Relaxed structures: F-43m SiGe(110) on Fm-3m CaS(100)

3 cells of SiGe(110) on 4 of CaS(100), with [1-10] along [011]; the film is strained by +2.8% and −3.1% in the plane and +0.7% along its normal. The learned potential PET-MAD placed the film on the substrate, for up to three pairs of terminations. DFT then relaxed up to 6 Å on each side of the interface, with the rest of the substrate held and the rest of the film rigid, and the same atoms of each slab alone.

The interface (Ca28Ge36H6S28Si36), relaxed in r2SCAN+rVV10:
134
Lattice="4.0193 0 0 0 16.0772 0 0 0 56" pbc="T T F"
S 2.013 2.008 6.623
S 2.013 6.027 6.623
S 2.013 10.046 6.623
S 2.013 14.066 6.623
Ca 0.003 4.017 6.704
Ca 0.003 8.036 6.704
Ca 0.003 12.055 6.704
Ca 0.003 16.074 6.704
S 0.001 -0.001 9.498
Ca 2.012 2.009 9.463
S 0.001 4.019 9.498
Ca 2.012 6.028 9.463
S 0.001 8.038 9.498
Ca 2.012 10.047 9.463
S 0.001 12.057 9.498
Ca 2.012 14.067 9.463
Ca 0 0 12.32
S 2.01 2.01 12.32
Ca 0 4.019 12.32
S 2.01 6.029 12.32
Ca 0 8.039 12.32
S 2.01 10.048 12.32
Ca 0 12.058 12.32
S 2.01 14.067 12.32
S 0 0 15.162
Ca 2.01 2.01 15.162
S 0 4.019 15.162
Ca 2.01 6.029 15.162
S 0 8.039 15.162
Ca 2.01 10.048 15.162
S 0 12.058 15.162
Ca 2.01 14.067 15.162
Ca 0 0 18.005
S 2.01 2.01 18.005
Ca 0 4.019 18.005
S 2.01 6.029 18.005
Ca 0 8.039 18.005
S 2.01 10.048 18.005
Ca 0 12.058 18.005
S 2.01 14.067 18.005
S 0 0.064 20.834
Ca 2.009 1.989 20.834
Ca 2.01 10.061 20.784
S 0 12.061 20.754
Ca 2.01 14.022 20.807
Ca 2.01 6.075 20.912
S 0 7.983 20.865
S 0 4.006 21.02
S 2.009 10.126 23.44
S 2.009 13.992 23.518
Ca 0 12.061 23.632
Ca 0 15.864 23.643
Ca 4.019 8.303 23.805
Ca 4.019 3.946 23.884
S 2.009 6.244 24.083
S 2.009 1.89 24.266
Ge 4.014 10.196 26.316
Si 2.009 0.949 26.484
Si 2.01 6.035 26.471
Ge 4.018 15.642 26.461
Ge 0 4.742 26.579
Si 2.004 11.392 26.925
Ge 2.01 7.694 28.306
Ge 2.009 2.354 28.468
Si 0 9.043 28.454
Ge 2.007 13.122 28.514
Si 4.017 14.452 28.495
Si 4.018 3.649 28.62
Si 2.008 0.988 30.445
Si 2.009 6.396 30.398
Ge 4.018 10.373 30.447
Ge 4.018 5.066 30.505
Si 2.008 11.711 30.473
Ge 4.017 15.751 30.486
Ge 2.008 2.357 32.433
Si 4.018 3.68 32.433
Ge 2.008 7.716 32.433
Si 4.018 9.04 32.433
Ge 2.008 13.075 32.433
Si 4.018 14.399 32.433
Si 2.009 1.001 34.401
Ge 4.017 5.037 34.401
Si 2.009 6.36 34.401
Ge 4.017 10.396 34.401
Si 2.009 11.719 34.401
Ge 4.017 15.755 34.401
Ge 2.008 2.357 36.369
Si 4.018 3.68 36.37
Ge 2.008 7.716 36.369
Si 4.018 9.04 36.37
Ge 2.008 13.075 36.369
Si 4.018 14.399 36.37
Si 2.009 1.001 38.338
Ge 4.017 5.037 38.337
Si 2.009 6.36 38.338
Ge 4.017 10.396 38.337
Si 2.009 11.719 38.338
Ge 4.017 15.755 38.337
Ge 2.008 2.357 40.305
Si 4.018 3.68 40.306
Ge 2.008 7.716 40.305
Si 4.018 9.04 40.306
Ge 2.008 13.075 40.305
Si 4.018 14.399 40.306
Si 2.009 1.001 42.274
Ge 4.017 5.037 42.274
Si 2.009 6.36 42.274
Ge 4.017 10.396 42.274
Si 2.009 11.719 42.274
Ge 4.017 15.755 42.274
Ge 2.011 2.36 44.24
Si 0.001 3.683 44.241
Ge 2.011 7.719 44.24
Si 0.001 9.042 44.241
Ge 2.011 13.078 44.24
Si 0.001 14.401 44.241
Si 2.011 1.007 46.21
Ge 0.002 5.039 46.207
Si 2.011 6.366 46.21
Ge 0.002 10.398 46.207
Si 2.011 11.725 46.21
Ge 0.002 15.757 46.207
Ge 2.012 2.381 48.151
Si 0.003 3.683 48.165
Ge 2.012 7.74 48.151
Si 0.003 9.042 48.165
Ge 2.012 13.099 48.151
Si 0.003 14.401 48.165
H 0.001 4.591 49.349
H 0.001 9.95 49.349
H 0.001 15.309 49.349
H 2.016 1.456 49.38
H 2.016 6.816 49.38
H 2.016 12.175 49.38

The strained slab of F-43m SiGe(110) alone (Ge36H6Si36), relaxed in r2SCAN+rVV10:
78
Lattice="4.0193 0 0 0 16.0772 0 0 0 38.4" pbc="T T F"
Ge 0.143 4.586 7.529
Ge 4.015 10.256 7.841
Ge 3.059 0.194 8.096
Si 0.271 2.285 8.463
Si 1.999 11.378 8.56
Si 2.1 5.481 8.653
Ge 2.133 1.839 9.841
Si 0.05 8.909 9.849
Si 3.991 14.679 9.82
Si 3.294 3.98 9.946
Ge 2.07 7.555 9.911
Ge 1.991 13.311 9.884
Si 2.009 11.726 11.833
Ge 0.009 10.317 11.854
Si 2.022 0.925 12.02
Ge 0.024 5.016 11.97
Si 2.039 6.347 11.969
Ge 0.009 15.7 11.961
Ge 2.006 2.328 13.912
Si 4.016 3.652 13.913
Ge 2.006 7.687 13.912
Si 4.016 9.011 13.913
Ge 2.006 13.046 13.912
Si 4.016 14.37 13.913
Si 2.006 0.972 15.881
Ge 4.015 5.008 15.88
Si 2.006 6.331 15.881
Ge 4.015 10.367 15.88
Si 2.006 11.69 15.881
Ge 4.015 15.726 15.88
Ge 2.006 2.328 17.849
Si 4.016 3.652 17.849
Ge 2.006 7.687 17.849
Si 4.016 9.011 17.849
Ge 2.006 13.046 17.849
Si 4.016 14.37 17.849
Si 2.006 0.972 19.817
Ge 4.015 5.008 19.817
Si 2.006 6.331 19.817
Ge 4.015 10.367 19.817
Si 2.006 11.69 19.817
Ge 4.015 15.726 19.817
Ge 2.006 2.328 21.785
Si 4.016 3.652 21.785
Ge 2.006 7.687 21.785
Si 4.016 9.011 21.785
Ge 2.006 13.046 21.785
Si 4.016 14.37 21.785
Si 2.006 0.972 23.753
Ge 4.015 5.008 23.753
Si 2.006 6.331 23.753
Ge 4.015 10.367 23.753
Si 2.006 11.69 23.753
Ge 4.015 15.726 23.753
Ge 2.009 2.331 25.719
Si 4.018 3.654 25.72
Ge 2.009 7.69 25.719
Si 4.018 9.014 25.72
Ge 2.009 13.049 25.719
Si 4.018 14.373 25.72
Si 2.009 0.978 27.689
Ge 4.019 5.01 27.687
Si 2.009 6.337 27.689
Ge 4.019 10.369 27.687
Si 2.009 11.696 27.689
Ge 4.019 15.728 27.687
Ge 2.01 2.353 29.631
Si 0.001 3.654 29.644
Ge 2.01 7.712 29.631
Si 0.001 9.013 29.644
Ge 2.01 13.071 29.631
Si 0.001 14.372 29.644
H 4.018 4.562 30.828
H 4.018 9.921 30.828
H 4.018 15.28 30.828
H 2.014 1.428 30.86
H 2.014 6.787 30.86
H 2.014 12.146 30.86
